Relaxed point defects in AlIn15N16 (I-43m)

Each is one defect in a periodic cell, named by the atoms that it adds and removes. Nearby atoms may have rearranged, and its site needn't be the most stable one. Unless it was free, the lattice is the bulk crystal's, which may come from another functional.

One interstitial In atom (Al2In31N32, charge +3), loosely relaxed in r2SCAN+rVV10:
65
Lattice="0 0 -9.8868 0 9.8868 0 9.8868 0 0" pbc="T T T"
N 1.095 1.124 -8.794
N 8.806 8.742 -8.848
N 6.125 1.306 -8.706
N 3.674 3.707 -8.673
N 1.245 6.185 -8.652
N 6.165 6.203 -8.668
N 8.642 3.722 -8.647
N 3.71 8.633 -8.649
In 7.452 0.019 -7.758
In 2.424 0.012 -7.53
In 0.024 2.466 -7.488
In 7.37 4.943 -7.458
In 9.885 7.446 -7.476
In 4.924 2.533 -7.413
In 2.491 4.961 -7.413
In 4.896 7.364 -7.412
N 3.608 1.289 -6.264
N 8.682 6.149 -6.257
N 8.611 1.25 -6.166
N 1.209 3.703 -6.222
N 1.307 8.598 -6.231
N 6.194 8.681 -6.199
N 6.003 3.901 -6.113
N 3.821 6.062 -6.072
In 0.315 0.018 -4.953
In 4.6 0.015 -4.958
In 7.397 0.009 -4.955
In 2.496 2.586 -4.955
Al 4.888 4.95 -4.961
In 0.037 4.957 -4.958
In 7.358 7.09 -4.962
In 2.494 7.327 -4.959
In 7.362 2.819 -4.948
N 3.824 3.848 -3.836
N 5.998 6 -3.806
N 6.196 1.23 -3.72
N 1.314 1.319 -3.674
N 8.688 3.763 -3.657
N 1.208 6.209 -3.692
N 3.611 8.62 -3.656
N 8.612 8.665 -3.742
In 4.901 2.548 -2.498
In 2.492 4.955 -2.501
In 7.374 4.97 -2.455
In 4.926 7.376 -2.506
In 2.431 0.011 -2.382
In 0.003 2.471 -2.43
In 0.024 7.445 -2.421
In 7.452 0.012 -2.145
N 3.715 1.278 -1.264
N 1.251 3.731 -1.258
N 8.64 6.19 -1.262
N 6.17 3.708 -1.246
N 3.676 6.207 -1.242
N 6.125 8.601 -1.211
N 8.811 1.176 -1.059
N 1.101 8.785 -1.121
Al 0.029 0.01 -0.014
In 4.886 0.01 -0.013
In 2.43 2.464 -0.006
In 7.436 2.516 -0.021
In 0.013 4.956 -0.012
In 4.906 4.956 -0.014
In 2.429 7.445 -0.018
In 7.434 7.398 0.001

N in place of one Al atom (AlIn30N33, charge +2), loosely relaxed in r2SCAN+rVV10:
64
Lattice="0 0 -9.8868 0 9.8868 0 9.8868 0 0" pbc="T T T"
In 7.436 2.399 -9.832
In 2.449 2.451 -9.838
In 2.398 7.437 -9.834
N 8.93 8.927 -9.149
N 6.128 1.224 -8.658
N 3.732 3.732 -8.655
N 1.226 6.128 -8.658
N 6.207 6.209 -8.656
N 1.271 1.272 -8.607
N 8.629 3.679 -8.642
N 3.678 8.629 -8.641
In 7.436 0.051 -7.482
In 0.053 7.435 -7.482
In 2.451 0.043 -7.427
In 0.042 2.452 -7.426
In 4.935 2.512 -7.371
In 2.513 4.934 -7.37
In 7.38 4.92 -7.392
In 4.919 7.38 -7.392
N 8.629 1.238 -6.199
N 8.661 6.215 -6.246
N 1.241 8.628 -6.198
N 6.213 8.662 -6.246
N 3.733 1.228 -6.149
N 1.227 3.735 -6.147
N 6.063 3.833 -6.048
N 3.833 6.062 -6.047
In 7.38 2.491 -4.959
In 2.492 7.38 -4.957
In 7.349 7.35 -4.987
In 9.863 9.862 -4.979
In 2.512 2.513 -4.948
Al 4.933 4.933 -4.947
In 9.871 4.953 -4.93
In 4.951 9.873 -4.931
N 1.225 1.223 -3.755
N 3.832 3.834 -3.818
N 6.042 6.041 -3.84
N 8.607 8.608 -3.753
N 6.21 1.225 -3.67
N 8.661 3.639 -3.665
N 1.224 6.211 -3.669
N 3.64 8.662 -3.666
In 4.918 2.489 -2.501
In 2.489 4.921 -2.5
In 7.35 4.898 -2.529
In 4.899 7.351 -2.53
In 9.792 7.379 -2.501
In 7.378 9.793 -2.501
In 2.398 0.049 -2.446
In 0.051 2.399 -2.448
N 3.678 1.239 -1.252
N 1.239 3.681 -1.252
N 8.609 6.13 -1.267
N 6.129 8.61 -1.267
N 6.213 3.636 -1.22
N 3.638 6.215 -1.221
N 8.923 0.729 -0.96
N 0.731 8.92 -0.96
N 9.546 9.545 -0.334
In 7.379 7.38 -0.083
In 9.865 4.9 -0.015
In 4.95 4.951 -0.011
In 4.898 9.864 -0.015

N in place of one Al atom (AlIn30N33, charge +1, atomic moments summing to 0.7 μB), loosely relaxed in r2SCAN+rVV10:
64
Lattice="0 0 -9.8868 0 9.8868 0 9.8868 0 0" pbc="T T T"
In 7.476 2.371 -9.846
In 2.454 2.453 -9.833
In 2.371 7.476 -9.847
N 8.905 8.905 -9.137
N 6.141 1.222 -8.658
N 1.223 6.142 -8.659
N 6.205 6.206 -8.664
N 1.236 1.235 -8.647
N 3.731 3.731 -8.646
N 8.633 3.68 -8.639
N 3.678 8.632 -8.638
In 7.475 0.034 -7.509
In 0.036 7.476 -7.509
In 2.453 0.049 -7.428
In 0.05 2.453 -7.429
In 4.948 2.508 -7.373
In 2.507 4.948 -7.373
In 7.379 4.922 -7.398
In 4.922 7.379 -7.397
N 8.666 6.22 -6.256
N 6.218 8.667 -6.256
N 8.634 1.242 -6.202
N 1.244 8.632 -6.201
N 3.73 1.235 -6.149
N 1.234 3.732 -6.149
N 6.066 3.832 -6.048
N 3.832 6.066 -6.048
In 7.38 2.482 -4.959
In 2.484 7.379 -4.957
In 7.353 7.354 -4.987
In 9.867 9.866 -4.977
In 2.507 2.508 -4.932
Al 4.931 4.931 -4.949
In 9.864 4.949 -4.931
In 4.948 9.865 -4.933
N 3.832 3.833 -3.815
N 6.042 6.041 -3.839
N 8.607 8.609 -3.757
N 1.223 1.222 -3.738
N 6.206 1.216 -3.675
N 8.667 3.624 -3.661
N 1.215 6.208 -3.674
N 3.627 8.667 -3.661
In 4.922 2.483 -2.503
In 2.483 4.925 -2.502
In 7.353 4.892 -2.526
In 4.895 7.354 -2.527
In 9.799 7.396 -2.485
In 7.396 9.803 -2.484
In 2.371 0.033 -2.404
In 0.036 2.372 -2.404
N 8.606 6.124 -1.272
N 6.124 8.609 -1.272
N 3.679 1.242 -1.249
N 6.218 3.624 -1.214
N 1.244 3.681 -1.249
N 3.626 6.22 -1.214
N 8.904 0.747 -0.976
N 0.745 8.902 -0.979
N 9.564 9.565 -0.313
In 7.394 7.395 -0.078
In 4.948 4.948 -0.016
In 9.866 4.903 -0.015
In 4.902 9.866 -0.014

N in place of one Al atom (AlIn30N33, charge +3, atomic moments summing to 0.7 μB), loosely relaxed in r2SCAN+rVV10:
64
Lattice="0 0 -9.8868 0 9.8868 0 9.8868 0 0" pbc="T T T"
In 7.425 2.388 -9.839
In 2.39 7.425 -9.84
N 8.93 8.929 -9.131
N 6.119 1.218 -8.662
N 8.618 3.677 -8.655
N 1.218 6.121 -8.662
N 6.203 6.203 -8.661
N 3.677 8.616 -8.653
N 3.735 3.737 -8.643
N 1.399 1.398 -8.484
In 7.424 0.042 -7.49
In 0.042 7.427 -7.493
In 4.946 2.512 -7.37
In 9.862 2.512 -7.369
In 2.51 4.947 -7.369
In 7.368 4.922 -7.395
In 4.922 7.366 -7.394
In 2.514 9.863 -7.368
N 8.619 1.226 -6.203
N 8.656 6.211 -6.25
N 1.228 8.618 -6.203
N 6.208 8.656 -6.248
N 3.734 1.238 -6.145
N 1.235 3.735 -6.146
N 6.065 3.83 -6.05
N 3.829 6.064 -6.049
In 7.369 2.485 -4.958
In 2.486 7.367 -4.957
In 7.35 7.35 -4.985
In 9.862 9.861 -4.986
In 2.509 2.511 -4.934
Al 4.932 4.931 -4.95
In 9.86 4.952 -4.928
In 4.951 9.862 -4.928
N 1.219 1.218 -3.76
N 3.83 3.831 -3.818
N 6.045 6.044 -3.838
N 6.204 1.219 -3.677
N 8.656 3.632 -3.67
N 1.218 6.204 -3.676
N 8.614 8.614 -3.747
N 3.633 8.656 -3.67
In 2.39 0.042 -2.455
In 0.041 2.388 -2.453
In 4.923 2.487 -2.515
In 2.486 4.923 -2.514
In 7.35 4.897 -2.531
In 4.898 7.349 -2.532
In 9.791 7.373 -2.508
In 7.37 9.791 -2.509
N 3.677 1.228 -1.264
N 1.227 3.678 -1.263
N 8.613 6.135 -1.265
N 6.131 8.615 -1.267
N 6.21 3.632 -1.225
N 3.634 6.21 -1.225
N 8.928 0.75 -0.953
N 0.755 8.933 -0.948
N 9.535 9.534 -0.346
In 7.368 7.371 -0.089
In 2.515 2.515 -0.018
In 9.861 4.895 -0.02
In 4.952 4.951 -0.02
In 4.893 9.861 -0.019

N in place of one In atom (Al2In29N33, charge +2), loosely relaxed in r2SCAN+rVV10:
64
Lattice="0 0 -9.8868 0 9.8868 0 9.8868 0 0" pbc="T T T"
In 7.42 7.422 -9.877
In 4.899 0.078 -9.812
In 0.079 4.895 -9.815
Al 9.867 9.867 -9.839
N 3.417 3.416 -9.148
N 1.037 1.037 -8.761
N 8.723 8.724 -8.766
N 6.198 1.278 -8.647
N 8.665 3.7 -8.64
N 6.149 6.149 -8.639
N 1.274 6.198 -8.648
N 3.699 8.665 -8.64
In 2.356 0.028 -7.492
In 0.03 2.357 -7.493
In 4.908 2.44 -7.442
In 2.437 4.914 -7.437
In 7.397 4.913 -7.389
In 4.914 7.398 -7.387
In 9.87 7.45 -7.432
In 7.449 9.873 -7.432
N 3.662 1.225 -6.237
N 1.225 3.664 -6.236
N 8.654 6.164 -6.182
N 6.164 8.656 -6.18
N 8.608 1.248 -6.139
N 6.015 3.797 -6.109
N 3.797 6.017 -6.107
N 1.247 8.607 -6.138
In 4.907 0.013 -4.951
In 2.494 2.494 -4.971
In 0.01 4.909 -4.95
Al 4.934 4.934 -4.988
In 7.38 2.494 -4.921
In 2.493 7.382 -4.917
In 7.376 7.376 -4.945
In 9.873 9.874 -4.929
N 3.824 3.823 -3.866
N 6.036 6.035 -3.841
N 1.263 1.265 -3.716
N 8.614 8.616 -3.688
N 6.139 1.228 -3.65
N 8.726 3.65 -3.619
N 1.227 6.138 -3.649
N 3.649 8.729 -3.617
In 4.967 2.594 -2.537
In 2.592 4.963 -2.537
In 7.42 4.96 -2.517
In 4.958 7.419 -2.519
In 7.442 0.008 -2.423
In 0.077 2.37 -2.352
In 0.008 7.444 -2.423
In 2.371 0.083 -2.349
N 6.215 3.696 -1.232
N 8.693 6.114 -1.212
N 3.695 6.214 -1.233
N 6.112 8.692 -1.214
N 8.78 1.1 -1.098
N 1.1 8.783 -1.099
N 3.449 1.75 -0.974
N 1.751 3.448 -0.974
N 2.835 2.834 -0.357
In 4.982 4.982 -0.082
In 7.484 2.443 -0.012
In 2.442 7.484 -0.013

N in place of one In atom (Al2In29N33, charge -2), loosely relaxed in r2SCAN+rVV10:
64
Lattice="0 0 -9.8868 0 9.8868 0 9.8868 0 0" pbc="T T T"
In 4.82 0.135 -9.865
In 0.132 4.819 -9.866
In 4.917 4.915 -9.843
Al 9.849 9.849 -9.82
N 8.701 8.702 -8.789
N 6.2 6.2 -8.655
N 0.914 0.918 -8.606
N 6.152 1.272 -8.637
N 3.741 3.741 -8.602
N 8.659 3.698 -8.643
N 1.27 6.152 -8.639
N 3.699 8.661 -8.644
In 2.399 0.04 -7.463
In 7.448 0.002 -7.463
In 0.039 2.401 -7.461
In 0 7.448 -7.463
In 4.928 2.55 -7.377
In 2.549 4.929 -7.379
In 7.407 4.944 -7.4
In 4.944 7.408 -7.399
N 3.694 1.222 -6.189
N 1.222 3.696 -6.189
N 8.667 6.194 -6.184
N 6.193 8.67 -6.184
N 8.595 1.258 -6.141
N 1.256 8.593 -6.142
N 6.108 3.859 -6.036
N 3.856 6.109 -6.036
In 2.502 2.503 -4.959
Al 4.988 4.99 -4.988
In 9.856 9.856 -4.97
In 4.938 0.011 -4.94
In 7.385 2.515 -4.921
In 0.01 4.939 -4.94
In 2.514 7.386 -4.921
In 7.385 7.387 -4.94
N 3.869 3.87 -3.95
N 6.065 6.067 -3.817
N 1.235 1.237 -3.738
N 8.623 8.623 -3.676
N 6.161 1.243 -3.648
N 8.698 3.688 -3.637
N 1.244 6.161 -3.648
N 3.686 8.698 -3.636
In 4.936 2.619 -2.567
In 2.62 4.936 -2.568
In 7.403 4.962 -2.481
In 4.961 7.403 -2.479
In 7.427 0.007 -2.407
In 9.876 2.364 -2.432
In 0.007 7.428 -2.407
In 2.362 9.877 -2.433
N 3.369 1.716 -1.257
N 1.72 3.369 -1.254
N 6.191 3.7 -1.232
N 8.706 6.101 -1.21
N 3.7 6.189 -1.232
N 6.099 8.708 -1.21
N 8.779 1.094 -1.087
N 1.096 8.779 -1.086
N 2.401 2.401 -0.622
In 7.447 2.443 -0.003
In 2.443 7.446 -0.002
In 7.417 7.418 -0.022

N in place of one In atom (Al2In29N33, charge +3, atomic moments summing to 0.7 μB), loosely relaxed in r2SCAN+rVV10:
64
Lattice="0 0 -9.8868 0 9.8868 0 9.8868 0 0" pbc="T T T"
In 4.914 0.081 -9.824
In 0.079 4.914 -9.825
N 3.408 3.409 -9.137
N 8.729 8.73 -8.763
N 6.206 1.281 -8.653
N 8.667 3.71 -8.654
N 1.278 6.206 -8.654
N 3.709 8.668 -8.655
N 0.9 0.902 -8.607
N 6.154 6.155 -8.648
In 9.859 2.436 -7.422
In 4.928 2.451 -7.444
In 2.449 4.93 -7.445
In 7.393 4.924 -7.391
In 4.923 7.393 -7.391
In 9.869 7.437 -7.433
In 2.433 9.86 -7.423
In 7.436 9.87 -7.433
N 3.679 1.243 -6.233
N 1.243 3.681 -6.233
N 8.655 6.166 -6.184
N 6.165 8.655 -6.184
N 8.608 1.242 -6.142
N 6.02 3.804 -6.109
N 3.803 6.019 -6.109
N 1.24 8.609 -6.143
In 2.506 2.506 -4.967
Al 4.938 4.938 -4.984
In 4.922 0.012 -4.948
In 7.376 2.505 -4.92
In 0.012 4.924 -4.947
In 2.504 7.377 -4.921
In 7.375 7.375 -4.946
In 9.872 9.872 -4.923
N 3.826 3.827 -3.856
N 6.04 6.039 -3.839
N 6.144 1.235 -3.654
N 1.267 1.269 -3.731
N 1.235 6.145 -3.653
N 8.617 8.618 -3.694
N 8.726 3.657 -3.628
N 3.656 8.726 -3.628
In 4.966 2.591 -2.534
In 2.591 4.966 -2.533
In 7.419 4.961 -2.52
In 4.961 7.418 -2.521
In 7.44 0.009 -2.437
In 2.378 0.078 -2.381
In 0.076 2.378 -2.38
In 0.009 7.443 -2.437
N 6.214 3.694 -1.233
N 8.694 6.123 -1.22
N 3.695 6.213 -1.232
N 6.12 8.695 -1.221
N 8.789 1.109 -1.111
N 1.109 8.791 -1.111
N 3.434 1.733 -0.958
N 1.732 3.433 -0.958
N 2.828 2.828 -0.347
In 4.985 4.984 -0.086
In 7.485 2.446 -0.021
In 7.418 7.419 -0.003
In 2.446 7.485 -0.021
Al 9.811 9.811 -0.022

N in place of one In atom (Al2In29N33, charge +1, atomic moments summing to 0.7 μB), loosely relaxed in r2SCAN+rVV10:
64
Lattice="0 0 -9.8868 0 9.8868 0 9.8868 0 0" pbc="T T T"
In 4.87 0.094 -9.834
In 0.093 4.869 -9.837
Al 9.862 9.861 -9.836
N 3.379 3.381 -9.094
N 1.027 1.026 -8.752
N 8.717 8.718 -8.769
N 6.191 1.269 -8.653
N 1.265 6.19 -8.654
N 8.663 3.698 -8.64
N 6.156 6.157 -8.648
N 3.697 8.663 -8.64
In 2.359 0.03 -7.492
In 0.03 2.36 -7.493
In 4.895 2.443 -7.457
In 2.44 4.897 -7.457
In 7.397 4.918 -7.397
In 4.917 7.397 -7.396
In 9.871 7.447 -7.437
In 7.446 9.873 -7.437
N 3.663 1.225 -6.231
N 1.225 3.664 -6.231
N 8.656 6.163 -6.18
N 6.162 8.657 -6.18
N 8.608 1.247 -6.14
N 6.015 3.797 -6.12
N 3.796 6.015 -6.119
N 1.246 8.608 -6.139
In 2.498 2.498 -4.963
Al 4.937 4.937 -5.001
In 4.909 0.015 -4.945
In 7.38 2.501 -4.923
In 0.014 4.909 -4.945
In 2.5 7.382 -4.922
In 7.378 7.378 -4.947
In 9.878 9.88 -4.925
N 3.835 3.834 -3.882
N 6.037 6.037 -3.851
N 6.141 1.239 -3.651
N 1.265 1.267 -3.703
N 1.238 6.141 -3.651
N 8.617 8.619 -3.689
N 8.727 3.65 -3.614
N 3.65 8.729 -3.614
In 4.956 2.601 -2.528
In 2.603 4.958 -2.53
In 7.413 4.959 -2.512
In 4.959 7.414 -2.512
In 7.441 0.015 -2.424
In 0.013 7.442 -2.425
In 2.385 0.092 -2.329
In 0.091 2.387 -2.327
N 6.212 3.708 -1.225
N 8.699 6.112 -1.218
N 3.709 6.212 -1.225
N 6.109 8.7 -1.217
N 8.779 1.097 -1.095
N 1.097 8.78 -1.095
N 3.475 1.77 -0.995
N 1.773 3.477 -0.998
N 2.825 2.825 -0.346
In 7.476 2.445 -0.014
In 4.947 4.947 -0.032
In 7.418 7.42 -0.002
In 2.444 7.476 -0.014

N in place of one In atom (Al2In29N33, charge -1, atomic moments summing to 0.7 μB), loosely relaxed in r2SCAN+rVV10:
64
Lattice="0 0 -9.8868 0 9.8868 0 9.8868 0 0" pbc="T T T"
In 4.826 0.127 -9.852
In 0.124 4.826 -9.852
In 4.916 4.915 -9.85
Al 9.853 9.853 -9.829
N 8.709 8.71 -8.791
N 6.196 6.197 -8.66
N 0.928 0.931 -8.62
N 6.155 1.276 -8.642
N 3.735 3.734 -8.613
N 8.659 3.696 -8.643
N 1.274 6.155 -8.643
N 3.696 8.661 -8.644
In 2.396 0.042 -7.462
In 7.448 0.002 -7.464
In 0.041 2.398 -7.461
In 0 7.448 -7.464
In 4.926 2.546 -7.38
In 2.546 4.926 -7.382
In 7.404 4.944 -7.401
In 4.943 7.405 -7.401
N 3.696 1.22 -6.192
N 1.219 3.698 -6.193
N 8.668 6.193 -6.186
N 6.192 8.67 -6.186
N 8.594 1.256 -6.143
N 1.255 8.593 -6.144
N 6.108 3.854 -6.039
N 3.852 6.109 -6.04
In 2.503 2.505 -4.965
Al 4.985 4.988 -4.989
In 9.855 9.855 -4.971
In 4.938 0.011 -4.939
In 7.385 2.513 -4.918
In 0.011 4.939 -4.94
In 2.512 7.385 -4.919
In 7.385 7.385 -4.942
N 3.865 3.867 -3.948
N 6.065 6.066 -3.816
N 1.237 1.238 -3.746
N 8.622 8.622 -3.675
N 6.159 1.243 -3.645
N 8.701 3.686 -3.634
N 1.243 6.159 -3.644
N 3.684 8.701 -3.633
In 4.93 2.617 -2.566
In 2.617 4.93 -2.565
In 7.404 4.959 -2.483
In 4.958 7.404 -2.483
In 7.427 0.007 -2.41
In 9.884 2.362 -2.437
In 0.008 7.428 -2.408
In 2.361 9.886 -2.437
N 3.372 1.712 -1.231
N 1.713 3.373 -1.228
N 6.192 3.699 -1.235
N 8.709 6.099 -1.207
N 3.7 6.19 -1.235
N 6.097 8.711 -1.207
N 8.781 1.099 -1.092
N 1.1 8.781 -1.091
N 2.404 2.405 -0.595
In 7.448 2.445 -0.007
In 2.445 7.448 -0.006
In 7.419 7.421 -0.014

Al in place of one N atom (Al3In30N31, charge +2), loosely relaxed in r2SCAN+rVV10:
64
Lattice="0 0 -9.8868 0 9.8868 0 9.8868 0 0" pbc="T T T"
In 4.964 0.024 -9.869
In 7.448 2.368 -9.884
In 7.425 7.506 -9.876
In 2.453 7.7 -9.868
In 2.411 2.328 -9.84
In 5.127 4.829 -9.711
N 1.091 1.062 -8.76
N 1.367 6.023 -8.795
N 8.803 8.757 -8.775
N 6.175 1.244 -8.595
N 8.569 3.654 -8.578
N 6.255 6.224 -8.613
N 3.762 8.667 -8.583
In 0.036 7.419 -7.483
In 2.459 0.027 -7.413
In 0.007 2.412 -7.439
In 4.971 7.385 -7.35
In 7.475 9.857 -7.412
In 5.037 2.57 -7.341
In 2.659 4.816 -7.271
In 7.392 4.944 -7.311
N 3.753 1.249 -6.222
N 8.655 1.236 -6.159
N 1.255 3.661 -6.199
N 8.7 6.212 -6.213
N 1.263 8.621 -6.212
N 6.215 8.647 -6.169
N 6.125 3.839 -5.981
N 3.871 6.047 -6.028
In 9.882 4.938 -4.97
In 2.525 7.418 -4.982
In 2.522 2.442 -4.949
In 7.425 2.471 -4.905
Al 4.987 4.934 -4.934
In 7.401 7.378 -4.921
In 0.003 9.86 -4.941
In 4.98 9.874 -4.921
N 3.886 3.773 -3.888
N 6.024 6.063 -3.81
N 1.212 6.241 -3.76
N 6.203 1.219 -3.665
N 1.247 1.262 -3.707
N 8.687 3.709 -3.673
N 3.698 8.634 -3.663
N 8.646 8.625 -3.705
In 2.515 4.924 -2.812
In 2.442 0.009 -2.461
In 4.947 2.485 -2.492
In 7.351 4.941 -2.54
In 4.924 7.344 -2.461
In 0.004 2.453 -2.429
In 0.009 7.442 -2.446
In 7.452 9.867 -2.441
N 8.547 6.231 -1.302
N 3.701 1.255 -1.233
N 6.213 3.665 -1.215
N 1.273 3.888 -1.222
N 6.125 8.631 -1.25
N 8.795 1.111 -1.115
N 3.562 6.01 -1.084
N 1.092 8.805 -1.141
Al 2.328 4.977 -0.128
In 9.536 4.93 -0.013
Al 9.871 9.879 -0.006

Al in place of one N atom (Al3In30N31, charge +4), loosely relaxed in r2SCAN+rVV10:
64
Lattice="0 0 -9.8868 0 9.8868 0 9.8868 0 0" pbc="T T T"
In 7.742 2.455 -9.857
In 9.879 4.991 -9.871
In 7.475 7.442 -9.873
In 2.372 7.463 -9.879
In 4.924 9.574 -9.853
Al 9.872 9.868 -9.881
In 4.898 5.148 -9.823
N 6.043 1.374 -8.777
N 8.739 8.804 -8.771
N 1.058 1.097 -8.733
N 8.676 3.775 -8.565
N 1.226 6.195 -8.61
N 6.195 6.24 -8.611
N 3.644 8.583 -8.565
In 7.419 0.026 -7.46
In 2.405 0.006 -7.413
In 0.001 2.455 -7.381
In 9.84 7.494 -7.405
In 7.38 4.976 -7.342
In 2.4 5.081 -7.255
In 4.927 7.394 -7.309
In 4.874 2.599 -7.231
N 3.654 1.258 -6.186
N 8.604 1.256 -6.185
N 1.206 3.727 -6.166
N 8.635 6.228 -6.167
N 6.19 8.698 -6.206
N 1.224 8.661 -6.147
N 6.04 3.876 -6.023
N 3.807 6.093 -6.015
In 7.398 2.518 -4.965
In 4.931 9.886 -4.956
In 9.853 0.003 -4.919
In 2.442 2.518 -4.926
Al 4.918 4.988 -4.936
In 9.842 4.999 -4.896
In 2.457 7.437 -4.896
In 7.369 7.414 -4.913
N 3.76 3.897 -3.874
N 6.039 6.041 -3.814
N 6.206 1.221 -3.728
N 1.259 1.253 -3.689
N 8.612 3.706 -3.664
N 1.205 6.223 -3.66
N 3.693 8.704 -3.657
N 8.607 8.659 -3.688
In 4.92 2.55 -2.792
In 9.869 2.451 -2.48
In 7.344 4.949 -2.475
In 2.474 4.973 -2.5
In 4.939 7.377 -2.535
In 2.436 0.011 -2.415
In 7.431 0.022 -2.429
In 9.858 7.473 -2.428
N 1.221 3.745 -1.252
N 6.194 8.588 -1.278
N 3.653 6.232 -1.221
N 8.607 6.153 -1.245
N 8.816 1.095 -1.138
N 3.858 1.38 -1.111
N 6.062 3.565 -1.107
N 1.115 8.806 -1.099
Al 5.046 2.385 -0.094
In 2.203 2.392 -0.022

Al in place of one N atom (Al3In30N31, charge +6), loosely relaxed in r2SCAN+rVV10:
64
Lattice="0 0 -9.8868 0 9.8868 0 9.8868 0 0" pbc="T T T"
N 6.089 1.304 -8.695
N 8.604 3.742 -8.682
N 1.302 6.095 -8.693
N 6.207 6.203 -8.655
N 3.743 8.601 -8.681
N 8.892 8.894 -8.657
N 3.742 3.744 -8.645
In 7.114 0.009 -7.472
In 0.007 7.117 -7.47
In 4.961 2.568 -7.374
In 7.328 4.949 -7.375
In 2.566 4.964 -7.374
In 4.953 7.325 -7.375
In 9.785 2.83 -7.283
In 2.832 9.784 -7.282
Al 9.781 9.783 -7.308
N 8.789 1.103 -6.34
N 1.103 8.793 -6.341
N 8.632 6.141 -6.157
N 6.142 8.631 -6.158
N 3.759 1.302 -6.125
N 1.301 3.759 -6.126
N 6.076 3.832 -6.048
N 3.833 6.077 -6.048
In 2.538 2.539 -4.878
In 7.377 2.528 -4.947
Al 4.957 4.957 -4.933
In 9.878 4.957 -4.859
In 2.528 7.376 -4.946
In 7.373 7.372 -4.935
In 4.959 9.879 -4.86
In 0.021 0.022 -4.628
N 3.858 3.86 -3.828
N 6.064 6.063 -3.846
N 6.235 1.245 -3.726
N 1.306 1.305 -3.652
N 8.665 3.655 -3.7
N 1.245 6.234 -3.727
N 8.604 8.605 -3.68
N 3.657 8.665 -3.701
In 4.991 2.55 -2.553
In 2.549 4.991 -2.552
In 7.367 4.946 -2.539
In 4.946 7.366 -2.539
In 9.886 7.386 -2.467
In 7.385 9.886 -2.466
In 9.885 2.46 -2.418
In 2.461 9.883 -2.419
N 3.744 1.262 -1.296
N 1.262 3.744 -1.294
N 8.634 6.17 -1.26
N 6.17 8.633 -1.26
N 6.214 3.704 -1.242
N 3.703 6.214 -1.242
N 8.744 1.121 -1.136
N 1.12 8.746 -1.135
Al 9.632 9.634 -0.345
In 2.692 2.691 -0.207
In 4.932 0.001 -0.062
In 0.002 4.934 -0.062
In 4.984 4.984 -0.051
In 7.372 7.371 -0.064
In 7.42 2.444 -0.026
In 2.443 7.421 -0.027

Al in place of one N atom (Al3In30N31, charge +3, atomic moments summing to 0.6 μB), loosely relaxed in r2SCAN+rVV10:
64
Lattice="0 0 -9.8868 0 9.8868 0 9.8868 0 0" pbc="T T T"
In 4.972 0.014 -9.876
In 2.407 2.281 -9.874
In 9.548 4.931 -9.883
In 7.429 7.498 -9.879
In 2.448 7.726 -9.868
In 5.134 4.874 -9.777
N 1.092 1.068 -8.755
N 1.365 6.036 -8.79
N 8.799 8.756 -8.779
N 6.178 1.242 -8.608
N 8.571 3.653 -8.576
N 6.244 6.215 -8.616
N 3.763 8.677 -8.579
In 0.023 7.426 -7.476
In 2.451 0.021 -7.403
In 0.003 2.412 -7.432
In 4.968 7.387 -7.353
In 7.477 9.856 -7.415
In 5.05 2.496 -7.305
In 2.619 4.858 -7.25
In 7.387 4.938 -7.316
N 3.734 1.235 -6.201
N 8.654 1.235 -6.159
N 1.25 3.664 -6.197
N 8.693 6.206 -6.215
N 1.254 8.618 -6.204
N 6.214 8.647 -6.175
N 6.102 3.83 -6.002
N 3.867 6.052 -6.029
In 9.877 4.94 -4.968
In 2.515 7.416 -4.975
In 2.514 2.449 -4.943
In 7.427 2.47 -4.908
Al 4.981 4.933 -4.939
In 7.402 7.38 -4.924
In 4.982 9.865 -4.916
In 9.885 9.863 -4.934
N 3.886 3.772 -3.885
N 6.027 6.058 -3.816
N 6.208 1.217 -3.67
N 1.244 1.268 -3.703
N 8.689 3.706 -3.67
N 1.211 6.228 -3.749
N 3.696 8.632 -3.667
N 8.647 8.621 -3.702
In 2.527 4.925 -2.807
In 2.44 0.006 -2.474
In 4.956 2.484 -2.502
In 7.359 4.946 -2.543
In 4.93 7.351 -2.474
In 0.004 2.452 -2.424
In 0.011 7.442 -2.443
In 7.457 9.869 -2.44
N 8.562 6.218 -1.295
N 6.134 8.625 -1.252
N 3.718 1.244 -1.247
N 6.218 3.664 -1.224
N 1.318 3.876 -1.174
N 8.793 1.119 -1.113
N 3.558 6.039 -1.1
N 1.089 8.815 -1.145
Al 2.347 5.015 -0.115
In 7.449 2.376 0.001
Al 9.866 9.884 -0.007
